Relaxed structures from a DFT study of these cases:
- Al on Ga's site with added H near the interface of amorphous Al2O3 on amorphous InGa3Zn2O8
- Al on Ga's site near the interface of amorphous Al2O3 on amorphous InGa3Zn2O8

They can include metastable forms and reference structures, such as a clean host or a free molecule. Learned potentials proposed many of the starting structures, and made any amorphous part.

A periodic cell (Al53Ga29HIn10O158Zn20, charge +1), relaxed in r2SCAN:
271
Lattice="11 0 0 0 11 0 0 0 25.3497" pbc="T T T"
Ga 8.36 3.897 0.225
O 7.853 9.378 0.225
O 0.275 9.905 0.283
In 2.516 3.902 0.423
Zn 7.529 0.328 0.714
Zn 3.599 0.679 0.682
O 5.612 7.191 0.74
Ga 9.574 9.096 0.919
Ga 5.54 5.235 0.967
Ga 3.428 7.336 1.008
O 5.782 3.197 1.214
O 3.679 5.465 1.167
O 8.93 5.461 1.158
In 10.964 6.192 1.24
O 1.505 7.724 1.199
O 8.978 2.82 1.612
O 2.982 2.295 1.679
Zn 10.925 2.876 1.683
O 3.277 10.11 1.737
O 0.354 0.993 1.757
Zn 1.428 9.697 1.901
O 8.96 10.556 2.138
O 6.25 0.366 2.197
O 0.758 4.476 2.336
O 9.844 7.8 2.318
Ga 6.013 2.111 2.636
O 5.985 5.51 2.817
Zn 8.281 6.413 2.754
O 3.91 7.818 2.79
Ga 10.27 0.391 3.138
O 7.238 7.995 3.142
Zn 8.678 3.69 3.259
Ga 5.598 7.287 3.349
Ga 2.792 2.021 3.457
Ga 3.829 9.877 3.457
In 7.26 10.015 3.468
O 0.349 9.838 3.592
O 4.616 2.56 3.883
Zn 4.726 4.593 3.901
O 0.914 6.73 3.897
O 7.252 2.489 3.955
Ga 10.672 8.084 3.957
O 2.843 0.358 4.143
Ga 1.227 4.827 4.086
O 9.983 1.855 4.276
O 8.716 5.25 4.298
Zn 2.762 7.149 4.322
O 5.391 9.779 4.413
O 1.724 2.958 4.586
O 3.073 5.222 4.708
O 8.6 10.701 4.942
O 2.915 8.924 5.043
Zn 1.563 10.356 5.113
Ga 8.281 1.544 5.208
O 5.123 7.23 5.186
Ga 5.451 2.485 5.581
O 5.865 4.295 5.637
O 9.994 8.023 5.636
Zn 10.701 2.894 5.83
O 0.487 4.704 5.84
Ga 4.578 8.863 5.977
O 6.621 1.191 6.14
In 7.787 4.989 6.18
Zn 4.773 5.868 6.438
O 8.74 2.882 6.502
In 2.417 3.885 6.53
Zn 10.689 6.338 6.567
In 9.071 9.596 6.688
O 0.509 10.318 6.675
O 4.029 2.475 6.782
O 4.479 10.451 7.005
O 7.034 9.195 7.21
O 0.941 2.449 7.423
Ga 6.253 10.842 7.376
O 9.121 5.779 7.484
O 1.277 7.062 7.457
Zn 1.52 0.581 7.728
O 6.264 6.031 7.705
Ga 0.801 8.759 7.736
O 3.611 5.102 7.798
O 4.154 8.046 7.824
O 8.82 0.273 8.093
Ga 4.415 1.955 8.498
In 7.996 2.226 8.471
O 10.068 8.867 8.459
O 6.084 1.179 8.72
Zn 2.798 6.713 8.695
Ga 3.814 9.794 8.689
In 6.133 7.862 8.762
O 3.111 0.77 8.915
O 1.97 9.57 8.863
Ga 5.385 4.865 8.979
O 7.05 3.984 9.095
Ga 0.315 2.718 9.162
Zn 8.678 5.114 9.214
O 9.618 3.249 9.524
O 5.431 9.716 9.649
O 0.213 0.894 9.731
O 4.449 3.318 9.755
O 1.539 3.956 9.821
Ga 9.561 10.954 9.794
Ga 9.417 7.967 9.902
O 7.682 7.47 10.044
O 4.832 6.277 10.093
Zn 1.86 0.03 10.353
O 9.882 6.259 10.377
Zn 6.289 0.232 10.56
O 8.186 1.021 10.581
O 1.979 6.884 10.576
Ga 2.966 3.305 10.798
O 9.807 9.496 10.99
In 0.548 5.395 11.107
O 2.964 9.769 11.274
O 2.432 1.722 11.526
In 9.165 2.595 11.67
Zn 7.879 6.327 11.713
Al 4.572 6.483 11.803
Ga 2.172 8.245 11.829
O 5.316 0.979 12.072
O 10.959 3.588 12.079
O 8.216 4.47 12.112
O 3.463 4.758 12.131
Zn 3.692 0.087 12.506
H 2.644 5.149 12.535
O 6.113 6.898 12.463
O 10.301 1.037 12.802
Ga 1.083 1.451 12.817
Ga 9.885 9.113 12.839
O 3.531 7.437 12.899
O 8.556 7.822 12.975
O 0.641 8.285 12.953
O 0.94 5.597 13.236
Ga 6.232 1.812 13.392
O 6.027 3.641 13.549
O 1.995 10.976 13.494
O 8.069 2.119 13.633
Ga 6.821 8.241 13.572
Al 0.229 4.065 13.85
Al 7.863 4.096 13.8
O 6.632 10.039 13.786
Zn 4.229 4.055 13.855
O 1.433 2.758 13.996
Al 0.785 7.038 14.238
O 9.761 10.008 14.44
Ga 9.472 0.925 14.579
O 9.584 4.091 14.569
O 7.508 5.591 14.777
Al 3.808 7.516 14.786
O 4.251 5.704 14.971
O 5.569 1.363 15.12
O 5.814 7.619 15.093
O 3.471 9.303 15.076
Al 2.086 10.45 15.154
O 2.166 6.843 15.256
O 10.401 7.241 15.272
Al 6.525 10.839 15.329
O 3.358 3.425 15.522
Al 5.912 5.807 15.638
Al 8.842 6.453 15.671
O 10.594 1.932 15.831
Al 1.544 2.513 15.793
O 0.901 4.316 15.772
Al 2.584 5.152 15.846
O 8.12 0.366 15.914
Al 10.029 8.962 15.933
O 2.358 0.953 16.025
O 0.755 9.624 16.027
O 8.345 8.175 16.064
Al 4.857 2.678 16.191
Al 9.858 3.568 16.362
O 5.879 4.122 16.453
O 5.819 9.791 16.527
Al 6.686 8.208 16.747
Al 4.155 9.337 16.745
O 8.173 2.871 16.935
O 9.062 5.184 16.916
O 4.137 7.625 17.013
O 6.749 6.368 17.185
Al 7.395 4.426 17.358
Al 8.068 1.212 17.48
O 2.672 5.3 17.591
O 2.983 10.192 17.617
O 4.41 1.938 17.675
O 1.655 2.587 17.739
Al 1.233 9.617 17.768
Al 2.783 1.021 17.91
O 10.3 9.119 18.091
O 10.432 3.476 18.166
Al 2.967 6.969 18.153
O 1.509 7.953 18.233
O 6.642 0.62 18.331
Al 1.317 4.339 18.366
O 9.482 0.822 18.467
Al 0.038 1.814 18.522
O 6.981 8.54 18.469
O 1.022 0.227 18.556
O 0.237 5.729 18.582
Al 7.364 6.831 18.943
Al 9.578 5.058 18.953
Al 10.864 7.435 18.956
O 7.623 4.775 19.08
O 9.111 6.863 19.081
Al 5.239 1.552 19.226
Al 9.567 10.252 19.335
Al 6.489 10.06 19.393
O 4.828 9.348 19.63
O 3.493 0.931 19.669
O 3.568 6.789 19.779
O 6.067 2.906 20.138
O 2 4.246 20.078
O 6.069 6.438 20.091
O 0.59 1.911 20.23
O 8.077 10.103 20.227
Al 1.108 0.161 20.465
Al 6.245 4.696 20.533
O 5.81 0.455 20.626
Al 5.013 7.831 20.634
O 2.21 9.741 20.579
O 9.896 4.697 20.674
O 0.293 7.497 20.677
Al 3.892 10.466 20.678
Al 3.049 5.499 20.839
O 10.561 10.329 20.755
Al 1.409 3.031 21.256
O 4.476 4.602 21.398
Al 6.671 1.807 21.496
Al 0.145 5.831 21.546
Al 1.83 8.157 21.535
O 6.361 8.6 21.587
O 1.903 6.254 21.939
O 3.696 8.205 21.881
Al 7.715 9.585 21.891
O 8.35 2.349 21.973
O 7.284 4.882 22.035
Al 8.968 4.212 22.144
O 1.113 0.417 22.261
O 2.788 2.449 22.257
O 0.514 3.985 22.403
O 4.015 10.93 22.487
Al 10.731 10.189 22.582
Al 4.227 3.394 22.671
O 9.202 9.066 22.715
O 9.872 6.036 22.769
O 7.201 0.113 22.85
O 5.716 2.456 22.852
Al 2.582 0.824 23.048
O 0.919 8.841 23.037
Al 6.659 5.768 23.448
O 5.086 6.395 23.438
Al 8.543 1.375 23.472
Al 9.328 7.479 23.546
Al 4.289 7.912 23.49
Al 5.471 10.808 23.534
O 10.045 0.488 23.872
O 9.328 3.763 23.944
O 7.659 7.116 24.044
Al 0.092 3.976 24.077
O 5.462 9.144 24.143
O 4.108 3.491 24.431
O 2.96 8.019 24.646
O 2.16 0.555 24.701
Al 5.764 2.605 24.776
O 6.692 4.579 24.831
Al 1.131 8.396 24.784
O 5.183 0.867 24.916
O 7.588 1.925 24.875
O 0.968 5.177 25.006
O 10.341 7.71 24.988
O 0.571 2.606 25.089
Al 6.649 8.194 25.07
Al 0.45 0.759 25.232

A periodic cell (Al53Ga29HIn10O158Zn20, charge +1), relaxed in HSE06:
271
Lattice="11 0 0 0 11 0 0 0 25.3497" pbc="T T T"
Ga 8.367 3.915 0.211
O 7.854 9.361 0.234
O 0.277 9.899 0.284
In 2.532 3.89 0.393
Zn 7.466 0.289 0.661
Zn 3.589 0.681 0.664
O 5.613 7.193 0.727
Ga 5.543 5.235 0.932
Ga 9.579 9.087 0.922
Ga 3.441 7.324 0.98
O 3.687 5.456 1.125
O 8.94 5.472 1.149
O 5.793 3.177 1.194
In 10.967 6.185 1.219
O 1.512 7.706 1.177
O 8.98 2.849 1.603
Zn 10.928 2.891 1.643
O 0.355 1.005 1.725
O 2.97 2.304 1.675
O 3.278 10.134 1.76
Zn 1.444 9.662 1.886
O 6.272 0.349 2.199
O 8.985 10.526 2.168
O 9.871 7.794 2.322
O 0.726 4.492 2.35
Ga 6.041 2.095 2.613
O 5.985 5.5 2.775
Zn 8.306 6.426 2.754
O 3.924 7.815 2.758
Ga 10.316 0.383 3.104
O 7.24 7.996 3.111
Zn 8.635 3.709 3.24
Ga 5.609 7.274 3.297
Ga 2.808 2.019 3.455
Ga 3.85 9.904 3.465
In 7.292 10.002 3.455
O 0.378 9.833 3.598
O 7.277 2.445 3.945
O 4.642 2.548 3.854
Zn 4.735 4.584 3.866
O 0.929 6.742 3.919
Ga 10.685 8.087 3.964
Ga 1.241 4.835 4.082
O 2.859 0.368 4.164
O 10.02 1.757 4.324
O 8.689 5.247 4.299
Zn 2.781 7.15 4.279
O 5.422 9.777 4.399
O 1.752 2.968 4.581
O 3.092 5.226 4.678
O 2.963 8.918 5.027
O 8.495 10.653 5.045
Zn 1.589 10.328 5.128
Ga 8.311 1.52 5.207
O 5.17 7.208 5.151
Ga 5.462 2.498 5.553
O 5.89 4.292 5.595
O 9.991 8.025 5.636
O 0.506 4.704 5.826
Zn 10.705 2.907 5.851
Ga 4.63 8.827 5.926
O 6.647 1.258 6.18
In 7.8 4.97 6.186
Zn 4.781 5.84 6.405
O 8.764 2.869 6.494
In 2.423 3.874 6.521
Zn 10.714 6.339 6.581
O 4.045 2.461 6.747
In 9.085 9.554 6.74
O 0.585 10.268 6.728
O 4.558 10.424 6.959
Ga 6.318 10.853 7.304
O 7.058 9.197 7.388
O 0.946 2.506 7.476
O 9.138 5.748 7.474
O 1.298 7.058 7.486
O 6.268 5.97 7.681
Zn 1.381 0.628 7.796
O 3.6 5.098 7.756
O 4.219 8.053 7.796
Ga 0.821 8.738 7.827
O 8.889 0.274 8.113
Ga 4.413 1.89 8.443
In 8.045 2.207 8.469
O 10.078 8.826 8.487
Ga 3.757 9.784 8.53
O 6.08 1.073 8.74
Zn 2.8 6.659 8.736
O 3.111 0.684 8.824
In 6.121 7.75 8.786
Ga 5.41 4.807 8.971
O 2.004 9.457 8.998
O 7.096 3.949 9.068
Zn 8.773 5.079 9.224
Ga 0.379 2.762 9.255
O 9.651 3.217 9.548
O 0.285 0.877 9.716
O 4.46 3.261 9.651
Ga 9.607 10.967 9.83
O 1.597 3.984 9.897
Ga 9.434 7.937 9.949
O 5.195 9.683 9.884
O 4.854 6.265 10.046
O 7.693 7.444 10.038
Zn 1.992 0.031 10.393
O 9.955 6.24 10.394
Zn 6.319 0.422 10.626
O 8.221 1.045 10.579
O 2.028 6.904 10.628
H 4.578 9.512 10.643
Ga 3.08 3.374 10.866
O 9.796 9.495 11.005
In 0.641 5.415 11.216
O 3.079 9.762 11.404
O 2.45 1.745 11.507
In 9.157 2.619 11.715
Al 4.5 6.315 11.806
Zn 7.838 6.317 11.75
Ga 2.216 8.233 11.915
O 3.68 4.682 12.035
O 5.305 1.051 12.124
O 10.982 3.549 12.092
O 8.179 4.455 12.149
O 6.055 6.879 12.425
Zn 3.676 0.176 12.632
O 10.294 1.054 12.806
Ga 1.062 1.546 12.789
O 3.547 7.39 12.928
Ga 9.866 9.11 12.863
O 8.508 7.849 12.959
O 0.65 8.331 13.001
O 0.641 5.661 13.303
O 1.953 0.053 13.511
Ga 6.209 1.873 13.466
O 8.049 2.099 13.623
Ga 6.753 8.216 13.553
O 6.018 3.674 13.73
Zn 4.137 4.13 13.796
Al 7.842 4.107 13.849
O 6.562 10.016 13.782
Al 0.172 4.072 13.883
O 1.404 2.795 14.026
Al 0.712 7.072 14.295
O 9.729 10.023 14.448
Ga 9.46 0.939 14.583
O 9.54 4.023 14.602
O 7.518 5.621 14.805
Al 3.774 7.49 14.79
O 4.227 5.702 15.027
O 5.534 1.347 15.144
O 5.786 7.608 15.097
O 3.408 9.296 15.062
O 2.126 6.816 15.249
Al 2.035 10.469 15.151
O 10.349 7.289 15.35
Al 6.5 10.823 15.322
O 3.335 3.433 15.521
Al 5.899 5.79 15.642
Al 1.526 2.518 15.809
O 0.862 4.306 15.828
Al 8.787 6.502 15.759
O 8.087 0.374 15.909
O 10.578 1.915 15.859
Al 2.563 5.141 15.857
O 2.34 0.957 16.036
Al 9.981 9.002 15.964
O 0.716 9.651 16.036
O 8.295 8.227 16.097
Al 4.835 2.702 16.188
Al 9.853 3.56 16.383
O 5.865 4.13 16.502
O 5.774 9.793 16.523
Al 4.109 9.344 16.717
Al 6.628 8.213 16.754
O 9.052 5.18 16.941
O 8.165 2.871 16.962
O 4.107 7.638 17.011
O 6.756 6.378 17.181
Al 7.387 4.42 17.375
Al 8.051 1.208 17.477
O 2.645 5.307 17.6
O 2.959 10.195 17.618
O 4.397 1.948 17.674
O 1.64 2.58 17.753
Al 1.212 9.625 17.767
Al 2.775 1.025 17.907
Al 2.942 6.976 18.148
O 10.278 9.128 18.095
O 10.426 3.48 18.185
O 1.486 7.962 18.234
O 6.629 0.616 18.335
Al 1.287 4.34 18.354
O 9.466 0.825 18.467
Al 0.028 1.812 18.522
O 6.932 8.536 18.477
O 1.001 0.222 18.569
O 0.22 5.735 18.601
Al 7.346 6.837 18.942
Al 9.562 5.069 18.952
Al 10.847 7.443 18.956
O 7.606 4.787 19.091
O 9.093 6.873 19.074
Al 5.23 1.553 19.218
Al 9.557 10.261 19.334
Al 6.471 10.063 19.396
O 4.812 9.36 19.643
O 3.49 0.93 19.664
O 3.559 6.795 19.77
O 6.054 2.914 20.135
O 1.989 4.247 20.069
O 6.058 6.443 20.099
O 0.581 1.907 20.233
O 8.066 10.091 20.217
Al 1.089 0.159 20.464
Al 6.238 4.702 20.529
O 5.813 0.467 20.627
Al 5.002 7.839 20.626
O 2.194 9.743 20.588
O 9.876 4.708 20.675
O 0.275 7.505 20.676
Al 3.87 10.468 20.671
Al 3.038 5.5 20.823
O 10.542 10.334 20.759
Al 1.404 3.035 21.241
O 4.463 4.606 21.4
Al 6.669 1.821 21.479
Al 0.134 5.834 21.527
Al 1.818 8.152 21.527
O 6.344 8.609 21.59
O 1.89 6.255 21.918
O 3.684 8.197 21.876
Al 7.709 9.58 21.88
O 8.343 2.35 21.972
O 7.276 4.88 22.035
Al 8.962 4.216 22.141
O 1.1 0.411 22.261
O 2.777 2.447 22.251
O 0.508 3.985 22.386
O 4.005 10.931 22.477
Al 10.722 10.182 22.576
Al 4.225 3.381 22.655
O 9.194 9.062 22.708
O 7.206 0.102 22.847
O 5.711 2.442 22.845
O 9.878 6.036 22.769
Al 2.571 0.821 23.031
O 0.908 8.835 23.033
Al 6.658 5.774 23.439
Al 8.536 1.363 23.457
O 5.092 6.41 23.451
Al 9.333 7.48 23.537
Al 4.292 7.924 23.477
Al 5.471 10.81 23.503
O 10.037 0.478 23.866
O 9.328 3.771 23.937
O 7.664 7.117 24.032
Al 0.093 3.973 24.057
O 5.465 9.152 24.134
O 4.115 3.473 24.416
O 2.965 8.032 24.638
O 2.157 0.552 24.686
Al 5.771 2.587 24.761
O 6.697 4.588 24.825
Al 1.13 8.396 24.774
O 5.196 0.848 24.908
O 7.59 1.913 24.861
O 0.974 5.149 25.01
O 10.341 7.711 24.985
Al 6.647 8.189 25.049
O 0.57 2.599 25.061
Al 0.447 0.754 25.209

A periodic cell (Al53Ga29HIn10O158Zn20, charge +1), relaxed in HSE06:
271
Lattice="11 0 0 0 11 0 0 0 25.3497" pbc="T T T"
Ga 8.361 3.93 0.221
O 7.857 9.358 0.225
O 0.267 9.897 0.276
In 2.526 3.896 0.401
Zn 7.515 0.297 0.689
Zn 3.577 0.687 0.664
O 5.61 7.195 0.713
Ga 5.538 5.238 0.937
Ga 9.575 9.08 0.924
Ga 3.434 7.331 0.973
O 3.682 5.465 1.12
O 5.784 3.181 1.196
O 8.939 5.483 1.151
In 10.968 6.186 1.222
O 1.507 7.712 1.171
O 8.97 2.855 1.605
O 0.336 0.994 1.733
O 2.961 2.307 1.676
Zn 10.921 2.881 1.652
O 3.268 10.136 1.749
Zn 1.43 9.686 1.882
O 8.974 10.533 2.148
O 6.278 0.351 2.196
O 0.726 4.486 2.345
O 9.876 7.793 2.329
Ga 6.045 2.096 2.611
O 3.929 7.825 2.741
O 5.991 5.51 2.775
Zn 8.306 6.418 2.768
Ga 10.287 0.384 3.124
O 7.249 8.001 3.114
Zn 8.663 3.688 3.269
Ga 5.612 7.288 3.292
Ga 2.818 2.018 3.458
Ga 3.844 9.895 3.452
In 7.286 10.008 3.469
O 0.369 9.84 3.597
O 7.274 2.446 3.949
O 4.65 2.544 3.857
Zn 4.772 4.575 3.888
O 0.955 6.736 3.905
Ga 10.712 8.08 3.961
Ga 1.253 4.831 4.074
O 2.861 0.364 4.157
O 10.009 1.817 4.298
O 8.703 5.243 4.316
Zn 2.815 7.133 4.27
O 5.412 9.766 4.387
O 1.748 2.959 4.579
O 3.103 5.204 4.66
O 2.946 8.911 5.011
O 8.605 10.67 4.969
O 5.135 7.214 5.129
Zn 1.588 10.325 5.118
Ga 8.313 1.521 5.214
Ga 5.491 2.462 5.553
O 5.922 4.265 5.616
O 10.065 8.027 5.655
Zn 10.717 2.91 5.848
O 0.527 4.709 5.828
Ga 4.603 8.843 5.936
O 6.656 1.176 6.139
In 7.832 4.97 6.213
Zn 4.842 5.845 6.394
O 8.764 2.867 6.51
In 2.455 3.863 6.493
Zn 10.753 6.337 6.599
O 4.053 2.434 6.729
In 9.141 9.586 6.705
O 0.61 10.279 6.739
O 4.549 10.417 6.984
O 7.127 9.181 7.256
Ga 6.311 10.814 7.362
O 0.967 2.493 7.462
O 9.178 5.763 7.51
O 1.293 7.033 7.6
O 3.656 5.07 7.716
O 6.323 6.002 7.671
Zn 1.504 0.631 7.752
O 4.232 8.029 7.755
Ga 0.864 8.748 7.835
O 8.891 0.27 8.098
Ga 4.438 1.905 8.437
In 8.035 2.205 8.489
O 10.103 8.839 8.496
Zn 2.932 6.688 8.646
O 6.116 1.141 8.705
In 6.196 7.823 8.725
Ga 3.873 9.759 8.655
O 3.146 0.705 8.861
Ga 5.434 4.826 8.961
O 2.068 9.452 8.982
O 7.105 3.971 9.071
Ga 0.369 2.755 9.224
Zn 8.757 5.089 9.231
O 9.65 3.237 9.553
O 4.469 3.278 9.649
O 5.476 9.664 9.637
O 0.268 0.888 9.72
Ga 9.601 10.971 9.81
O 1.595 3.976 9.876
Ga 9.431 7.949 9.927
O 4.82 6.266 9.987
O 7.716 7.329 10.088
Zn 1.948 0.033 10.355
O 10.032 6.291 10.518
Zn 6.278 0.235 10.561
O 8.215 1.028 10.57
Ga 3.081 3.336 10.838
O 2.315 6.861 10.806
O 9.762 9.495 11.01
In 0.762 5.391 11.243
H 6.357 7.291 11.377
O 2.994 9.807 11.383
O 2.443 1.741 11.517
Al 4.068 6.408 11.617
In 9.171 2.575 11.708
Zn 8.4 6.251 11.865
O 3.55 4.69 12.025
Ga 2.191 8.349 12.029
O 5.321 1.024 12.066
O 10.974 3.556 12.094
O 8.189 4.42 12.17
O 5.846 7.184 12.198
Zn 3.679 0.179 12.558
O 10.295 1.035 12.823
Ga 1.071 1.52 12.802
Ga 9.843 9.15 12.865
O 3.461 7.413 13.032
O 8.464 7.858 12.959
O 0.592 8.325 13.025
O 0.608 5.662 13.319
Ga 6.192 1.84 13.42
O 1.966 0.04 13.522
Ga 6.708 8.283 13.536
O 8.034 2.086 13.626
O 6 3.651 13.697
Zn 4.144 4.173 13.759
O 6.59 10.068 13.785
Al 0.151 4.056 13.884
Al 7.823 4.057 13.864
O 1.374 2.779 14.037
Al 0.695 7.063 14.327
O 9.699 10.02 14.461
Ga 9.447 0.942 14.6
O 9.523 3.998 14.61
O 7.505 5.619 14.766
Al 3.741 7.49 14.852
O 4.215 5.701 15.039
O 5.783 7.598 15.04
O 5.526 1.354 15.127
O 3.393 9.298 15.096
Al 2.036 10.475 15.165
O 2.094 6.8 15.301
Al 6.496 10.848 15.337
O 10.317 7.283 15.359
O 3.322 3.433 15.503
Al 5.894 5.781 15.628
Al 1.51 2.512 15.816
O 0.843 4.295 15.838
Al 8.751 6.502 15.771
O 8.083 0.375 15.928
O 10.567 1.904 15.878
Al 2.55 5.119 15.864
O 2.334 0.96 16.049
Al 9.967 9.001 15.979
O 0.704 9.653 16.035
O 8.276 8.234 16.093
Al 4.819 2.699 16.169
Al 9.847 3.554 16.392
O 5.866 4.124 16.48
O 5.765 9.785 16.507
Al 4.101 9.354 16.741
Al 6.619 8.216 16.751
O 9.029 5.171 16.933
O 8.156 2.861 16.973
O 4.102 7.634 16.99
O 6.75 6.383 17.154
Al 7.375 4.403 17.378
Al 8.04 1.202 17.497
O 2.643 5.293 17.606
O 2.946 10.2 17.633
O 4.393 1.952 17.666
O 1.629 2.581 17.76
Al 1.201 9.629 17.769
Al 2.767 1.033 17.914
Al 2.929 6.969 18.137
O 10.265 9.127 18.088
O 10.412 3.48 18.192
O 1.477 7.962 18.225
O 6.613 0.603 18.335
Al 1.277 4.338 18.361
O 9.457 0.827 18.48
Al 0.017 1.812 18.529
O 6.912 8.527 18.476
O 0.985 0.223 18.573
O 0.208 5.735 18.587
Al 7.333 6.831 18.941
Al 9.552 5.069 18.952
Al 10.838 7.44 18.951
O 7.589 4.795 19.086
O 9.081 6.873 19.061
Al 5.223 1.55 19.215
Al 9.553 10.261 19.338
Al 6.458 10.05 19.416
O 4.786 9.361 19.623
O 3.482 0.937 19.663
O 3.545 6.793 19.759
O 6.052 2.909 20.132
O 1.971 4.251 20.074
O 6.04 6.438 20.093
O 0.572 1.909 20.237
O 8.062 10.096 20.214
Al 1.078 0.161 20.469
Al 6.221 4.699 20.535
O 5.798 0.461 20.626
Al 4.985 7.839 20.611
O 2.184 9.746 20.585
O 9.865 4.712 20.673
O 0.268 7.502 20.669
Al 3.86 10.471 20.669
Al 3.028 5.502 20.821
O 10.536 10.33 20.762
Al 1.392 3.036 21.248
O 4.45 4.6 21.393
Al 6.661 1.814 21.483
Al 0.126 5.833 21.53
Al 1.807 8.156 21.526
O 6.336 8.629 21.544
O 1.882 6.259 21.918
O 3.676 8.2 21.866
Al 7.702 9.587 21.877
O 8.335 2.353 21.973
O 7.266 4.881 22.032
Al 8.954 4.22 22.144
O 1.09 0.413 22.263
O 2.766 2.45 22.256
O 0.492 3.988 22.389
O 3.994 10.932 22.475
Al 10.712 10.185 22.581
Al 4.215 3.383 22.659
O 9.183 9.064 22.707
O 7.193 0.11 22.837
O 5.703 2.446 22.843
O 9.865 6.039 22.764
Al 2.561 0.822 23.036
O 0.897 8.835 23.03
Al 6.65 5.773 23.439
O 5.084 6.41 23.426
Al 8.525 1.368 23.46
Al 9.325 7.482 23.538
Al 4.285 7.924 23.469
Al 5.46 10.817 23.505
O 10.025 0.48 23.865
O 9.317 3.776 23.941
O 7.653 7.121 24.02
Al 0.082 3.969 24.063
O 5.466 9.151 24.115
O 4.108 3.481 24.417
O 2.959 8.035 24.629
O 2.142 0.553 24.688
Al 5.762 2.585 24.766
O 6.692 4.593 24.828
Al 1.123 8.398 24.773
O 5.171 0.856 24.901
O 7.579 1.907 24.864
O 0.968 5.148 25.009
O 10.335 7.708 24.983
Al 6.645 8.194 25.045
O 0.555 2.596 25.066
Al 0.433 0.754 25.215
